Relaxed structures: P63/mmc InGaO3(0001) on P-3m1 MgI2(0001)

12 cells of InGaO3(0001) on 7 of MgI2(0001), with [1-100] along [5-4-10]; the film is strained by −4.5% and −4.5% in the plane and +4.0% along its normal. The learned potential PET-MAD placed the film on the substrate, for up to three pairs of terminations. DFT then relaxed up to 6 Å on each side of the interface, with the rest of the substrate held and the rest of the film rigid, and the same atoms of each slab alone.

The interface (36 Ga, 42 I, 36 In, 21 Mg and 108 O atoms), relaxed in r2SCAN+rVV10:
243
Lattice="-2.0777 10.7959 0 -8.3107 -7.1972 0 0 0 53.76" pbc="T T F"
I -8.313 -2.403 7.098
I -4.158 -2.403 7.098
I -6.236 1.196 7.098
I -2.08 1.196 7.098
I -8.313 4.794 7.098
I -4.158 4.794 7.098
I -2.081 8.393 7.098
Mg -6.238 -3.604 8.752
Mg -8.316 -0.006 8.752
Mg -4.16 -0.006 8.752
Mg -0.005 -0.006 8.752
Mg -6.238 3.593 8.752
Mg -2.083 3.593 8.752
Mg -4.16 7.192 8.752
I -8.316 -4.802 10.413
I -6.238 -1.204 10.413
I -2.083 -1.204 10.413
I -8.316 2.395 10.413
I -4.16 2.395 10.413
I -6.238 5.993 10.413
I -2.083 5.993 10.413
I -8.311 -2.399 13.933
I -4.155 -2.399 13.933
I -6.233 1.2 13.933
I -2.078 1.199 13.933
I -8.311 4.798 13.933
I -4.155 4.798 13.933
I -2.078 8.397 13.933
Mg -6.233 -3.599 15.598
Mg -8.311 0 15.598
Mg -4.155 0 15.598
Mg 0 0 15.598
Mg -6.233 3.599 15.598
Mg -2.078 3.599 15.598
Mg -4.155 7.197 15.598
I -8.311 -4.798 17.264
I -6.233 -1.199 17.264
I -2.078 -1.2 17.264
I -8.311 2.399 17.264
I -4.155 2.399 17.264
I -6.233 5.998 17.264
I -2.078 5.998 17.264
I -4.156 -2.35 20.741
I -8.289 4.822 20.73
I -8.318 -2.361 20.802
I -6.226 1.224 20.812
I -2.092 1.246 20.781
I -4.138 4.802 20.79
I -2.056 8.399 20.75
Mg -8.298 -7.167 22.376
Mg -6.218 -3.565 22.399
Mg -4.146 7.228 22.402
Mg -8.311 0.022 22.485
Mg -4.151 0.024 22.466
Mg -6.229 3.63 22.454
Mg -2.077 3.62 22.497
I -2.053 -1.196 24.047
I -6.229 6.058 24.043
I -8.27 -4.796 24.07
I -6.212 -1.172 24.142
I -8.342 2.454 24.08
I -4.155 2.426 24.185
I -2.091 6.024 24.152
O -5.155 7.908 27.048
O -8.273 -1.084 27.051
O -2.061 0.136 27.063
O -7.153 1.877 27.072
O -1.068 3.147 27.068
O -6.161 4.887 27.071
Ga -8.841 -2.559 27.873
Ga -2.587 -1.374 27.856
Ga -7.75 0.405 27.87
Ga -1.576 1.643 27.877
Ga -6.699 3.397 27.879
Ga -5.687 6.413 27.863
O -4.628 -3.246 29.314
O -3.595 -0.245 29.322
O -8.778 1.554 29.311
O -2.562 2.755 29.334
O -7.741 4.551 29.318
O -1.517 5.754 29.321
O -7.889 -3.467 29.397
O -6.842 -0.475 29.409
O -0.614 0.738 29.398
O -5.797 2.528 29.423
O -4.763 5.53 29.406
O -3.728 8.53 29.392
In -6.118 -4.294 30.335
In -5.076 -1.298 30.347
In -9.233 3.506 30.337
In -1.96 7.706 30.337
In -4.039 1.701 30.363
In -3.002 4.705 30.352
In -8.147 -1.781 30.693
In -1.912 -0.578 30.683
In -7.111 1.22 30.695
In -0.874 2.42 30.693
In -6.072 4.223 30.7
In -5.03 7.22 30.689
O -7.405 -5.455 31.603
O -6.369 -2.46 31.604
O -5.334 0.538 31.61
O -4.293 3.543 31.613
O -3.25 6.544 31.604
O -2.212 9.539 31.6
O -3.367 -1.79 31.689
O -8.567 0.006 31.688
O -2.328 1.204 31.692
O -7.528 3.006 31.69
O -1.293 4.206 31.69
O -6.488 6.011 31.689
Ga -7.465 -5.42 33.644
O -6.08 -4.221 33.642
Ga -6.426 -2.422 33.644
O -8.158 -1.822 33.642
Ga -3.31 -1.822 33.644
O -5.042 -1.222 33.642
O -1.925 -0.622 33.642
Ga -8.504 -0.022 33.644
Ga -5.388 0.577 33.644
O -7.119 1.177 33.642
Ga -2.271 1.177 33.644
O -4.003 1.777 33.642
O -0.886 2.376 33.642
Ga -7.465 2.976 33.644
O -9.197 3.576 33.642
Ga -4.349 3.576 33.644
O -6.08 4.176 33.642
Ga -1.232 4.176 33.644
O -2.964 4.776 33.642
Ga -6.426 5.975 33.644
Ga -3.31 6.575 33.644
O -5.042 7.175 33.642
O -1.925 7.774 33.642
Ga -2.271 9.574 33.644
O -7.465 -5.42 35.638
O -6.426 -2.422 35.638
O -3.31 -1.822 35.638
O -8.504 -0.022 35.638
O -5.388 0.577 35.638
O -2.271 1.177 35.638
O -7.465 2.976 35.638
O -4.349 3.576 35.638
O -1.232 4.176 35.638
O -6.426 5.975 35.638
O -3.31 6.575 35.638
O -2.271 9.574 35.638
In -6.08 -4.221 36.77
In -8.157 -1.822 36.77
In -5.041 -1.222 36.77
In -1.924 -0.622 36.77
In -7.119 1.177 36.77
In -4.002 1.777 36.77
In -0.886 2.376 36.77
In -9.196 3.576 36.77
In -6.08 4.176 36.77
In -2.963 4.776 36.77
In -5.041 7.175 36.77
In -1.924 7.774 36.77
O -7.811 -3.621 37.9
O -4.694 -3.021 37.9
O -6.772 -0.622 37.9
O -3.655 -0.022 37.9
O -0.539 0.577 37.9
O -8.85 1.777 37.9
O -5.733 2.377 37.9
O -2.616 2.976 37.9
O -7.811 4.776 37.9
O -4.694 5.375 37.9
O -1.578 5.975 37.9
O -3.655 8.374 37.9
O -6.079 -4.221 39.895
Ga -7.811 -3.621 39.896
Ga -4.695 -3.021 39.896
O -8.157 -1.822 39.895
O -5.041 -1.222 39.895
Ga -6.772 -0.622 39.896
O -1.924 -0.622 39.895
Ga -3.656 -0.022 39.896
Ga -0.539 0.578 39.896
O -7.118 1.177 39.895
Ga -8.85 1.777 39.896
O -4.002 1.777 39.895
Ga -5.733 2.377 39.896
O -0.885 2.377 39.895
Ga -2.617 2.977 39.896
O -9.196 3.576 39.895
O -6.079 4.176 39.895
Ga -7.811 4.776 39.896
O -2.963 4.776 39.895
Ga -4.695 5.376 39.896
Ga -1.578 5.976 39.896
O -5.041 7.175 39.895
O -1.924 7.775 39.895
Ga -3.656 8.375 39.896
O -4.674 -3.028 41.844
O -3.635 -0.029 41.844
O -8.829 1.77 41.844
O -2.596 2.97 41.844
O -7.79 4.769 41.844
O -1.557 5.969 41.844
O -7.828 -3.615 41.935
O -6.789 -0.616 41.935
O -0.556 0.583 41.935
O -5.75 2.382 41.935
O -4.712 5.381 41.935
O -3.673 8.38 41.935
In -6.057 -4.228 42.906
In -5.018 -1.229 42.906
In -3.98 1.77 42.906
In -9.174 3.569 42.906
In -2.941 4.769 42.906
In -1.902 7.767 42.906
In -8.188 -1.811 43.137
In -1.955 -0.612 43.137
In -7.149 1.188 43.137
In -0.916 2.387 43.137
In -6.11 4.186 43.137
In -5.071 7.185 43.137
O -3.389 -1.794 44.147
O -8.583 0.005 44.147
O -2.35 1.205 44.147
O -7.544 3.004 44.147
O -1.311 4.204 44.147
O -6.505 6.003 44.147
O -7.397 -5.444 44.177
O -6.358 -2.445 44.177
O -5.319 0.554 44.177
O -4.28 3.553 44.177
O -3.241 6.552 44.177
O -2.203 9.551 44.177
Ga -6.767 -5.662 45.889
Ga -5.729 -2.663 45.889
Ga -4.69 0.336 45.889
Ga -9.884 2.135 45.889
Ga -3.651 3.335 45.889
Ga -2.612 6.334 45.889
O -6.165 -4.191 46.679
O -5.126 -1.192 46.679
O -4.088 1.807 46.679
O -9.282 3.606 46.679
O -3.049 4.806 46.679
O -2.01 7.804 46.679

The strained slab of P63/mmc InGaO3(0001) alone (36 Ga, 36 In and 108 O atoms), relaxed in r2SCAN+rVV10:
180
Lattice="-2.0777 10.7959 0 -8.3107 -7.1972 0 0 0 33.6" pbc="T T F"
O -8.269 -1.08 6.994
O -2.037 0.119 6.994
O -7.23 1.919 6.993
O -0.997 3.118 6.994
O -6.191 4.917 6.993
O -5.153 7.916 6.993
Ga -8.81 -2.573 7.801
Ga -2.577 -1.374 7.801
Ga -7.771 0.426 7.801
Ga -1.538 1.625 7.801
Ga -6.732 3.425 7.801
Ga -5.694 6.423 7.801
O -7.881 -3.465 9.339
O -4.629 -3.243 9.259
O -6.842 -0.466 9.339
O -3.59 -0.244 9.259
O -0.609 0.733 9.339
O -8.784 1.555 9.259
O -5.803 2.532 9.339
O -2.551 2.755 9.259
O -7.746 4.554 9.259
O -4.764 5.531 9.339
O -1.512 5.754 9.259
O -3.725 8.53 9.339
In -6.115 -4.292 10.283
In -5.076 -1.294 10.283
In -4.038 1.705 10.283
In -9.232 3.504 10.283
In -2.999 4.704 10.283
In -1.96 7.703 10.283
In -8.146 -1.777 10.628
In -1.913 -0.578 10.628
In -7.107 1.222 10.628
In -0.874 2.421 10.628
In -6.068 4.221 10.628
In -5.029 7.219 10.628
O -7.406 -5.455 11.543
O -6.367 -2.456 11.543
O -5.329 0.543 11.543
O -4.29 3.542 11.543
O -3.251 6.54 11.543
O -2.212 9.539 11.543
O -3.368 -1.791 11.627
O -8.562 0.008 11.627
O -2.329 1.208 11.627
O -7.523 3.007 11.627
O -1.29 4.207 11.627
O -6.484 6.006 11.627
Ga -7.464 -5.421 13.581
O -6.079 -4.221 13.579
Ga -6.425 -2.422 13.581
O -8.157 -1.822 13.579
Ga -3.309 -1.822 13.581
O -5.04 -1.222 13.579
O -1.924 -0.623 13.579
Ga -8.503 -0.023 13.581
Ga -5.387 0.577 13.581
O -7.118 1.177 13.579
Ga -2.27 1.177 13.581
O -4.002 1.776 13.579
O -0.885 2.376 13.579
Ga -7.464 2.976 13.581
O -9.196 3.576 13.579
Ga -4.348 3.576 13.581
O -6.079 4.176 13.579
Ga -1.231 4.176 13.581
O -2.963 4.775 13.579
Ga -6.425 5.975 13.581
Ga -3.309 6.575 13.581
O -5.04 7.174 13.579
O -1.924 7.774 13.579
Ga -2.27 9.573 13.581
O -7.464 -5.421 15.575
O -6.425 -2.422 15.575
O -3.309 -1.822 15.575
O -8.503 -0.023 15.575
O -5.386 0.577 15.575
O -2.27 1.177 15.575
O -7.464 2.976 15.575
O -4.348 3.576 15.575
O -1.231 4.176 15.575
O -6.425 5.975 15.575
O -3.309 6.575 15.575
O -2.27 9.574 15.575
In -6.079 -4.221 16.706
In -8.156 -1.822 16.706
In -5.04 -1.222 16.706
In -1.923 -0.623 16.706
In -7.117 1.176 16.706
In -4.001 1.776 16.706
In -0.884 2.376 16.706
In -9.195 3.576 16.706
In -6.079 4.175 16.706
In -2.962 4.775 16.706
In -5.04 7.174 16.706
In -1.923 7.774 16.706
O -7.81 -3.621 17.837
O -4.693 -3.022 17.837
O -6.771 -0.623 17.837
O -3.654 -0.023 17.837
O -0.538 0.577 17.837
O -8.848 1.777 17.837
O -5.732 2.376 17.837
O -2.615 2.976 17.837
O -7.81 4.775 17.837
O -4.693 5.375 17.837
O -1.577 5.975 17.837
O -3.654 8.374 17.837
O -6.078 -4.221 19.832
Ga -7.81 -3.621 19.833
Ga -4.694 -3.021 19.833
O -8.156 -1.822 19.832
O -5.04 -1.222 19.832
Ga -6.771 -0.622 19.833
O -1.923 -0.622 19.832
Ga -3.655 -0.022 19.833
Ga -0.538 0.577 19.833
O -7.117 1.177 19.832
Ga -8.849 1.777 19.833
O -4.001 1.777 19.832
Ga -5.732 2.377 19.833
O -0.884 2.377 19.832
Ga -2.616 2.977 19.833
O -9.195 3.576 19.832
O -6.078 4.176 19.832
Ga -7.81 4.776 19.833
O -2.962 4.776 19.832
Ga -4.694 5.376 19.833
Ga -1.577 5.975 19.833
O -5.039 7.175 19.832
O -1.923 7.774 19.832
Ga -3.655 8.374 19.833
O -4.673 -3.028 21.781
O -3.634 -0.029 21.781
O -8.828 1.77 21.781
O -2.595 2.969 21.781
O -7.789 4.769 21.781
O -1.556 5.968 21.781
O -7.827 -3.616 21.872
O -6.788 -0.617 21.872
O -0.555 0.583 21.872
O -5.749 2.382 21.872
O -4.71 5.381 21.872
O -3.672 8.38 21.872
In -6.056 -4.228 22.843
In -5.017 -1.229 22.843
In -3.979 1.769 22.843
In -9.173 3.569 22.843
In -2.94 4.768 22.843
In -1.901 7.767 22.843
In -8.187 -1.812 23.074
In -1.954 -0.612 23.074
In -7.148 1.187 23.074
In -0.915 2.387 23.074
In -6.109 4.186 23.074
In -5.07 7.185 23.074
O -7.396 -5.444 24.114
O -6.357 -2.445 24.114
O -3.387 -1.794 24.084
O -8.582 0.005 24.084
O -5.318 0.554 24.114
O -2.349 1.205 24.084
O -7.543 3.004 24.084
O -4.279 3.553 24.114
O -1.31 4.203 24.084
O -6.504 6.003 24.084
O -3.24 6.552 24.114
O -2.201 9.55 24.114
Ga -6.766 -5.662 25.826
Ga -5.728 -2.663 25.826
Ga -4.689 0.335 25.826
Ga -9.883 2.135 25.826
Ga -3.65 3.334 25.826
Ga -2.611 6.333 25.826
O -6.164 -4.191 26.616
O -5.125 -1.192 26.616
O -4.086 1.806 26.616
O -9.28 3.606 26.616
O -3.047 4.805 26.616
O -2.009 7.804 26.616
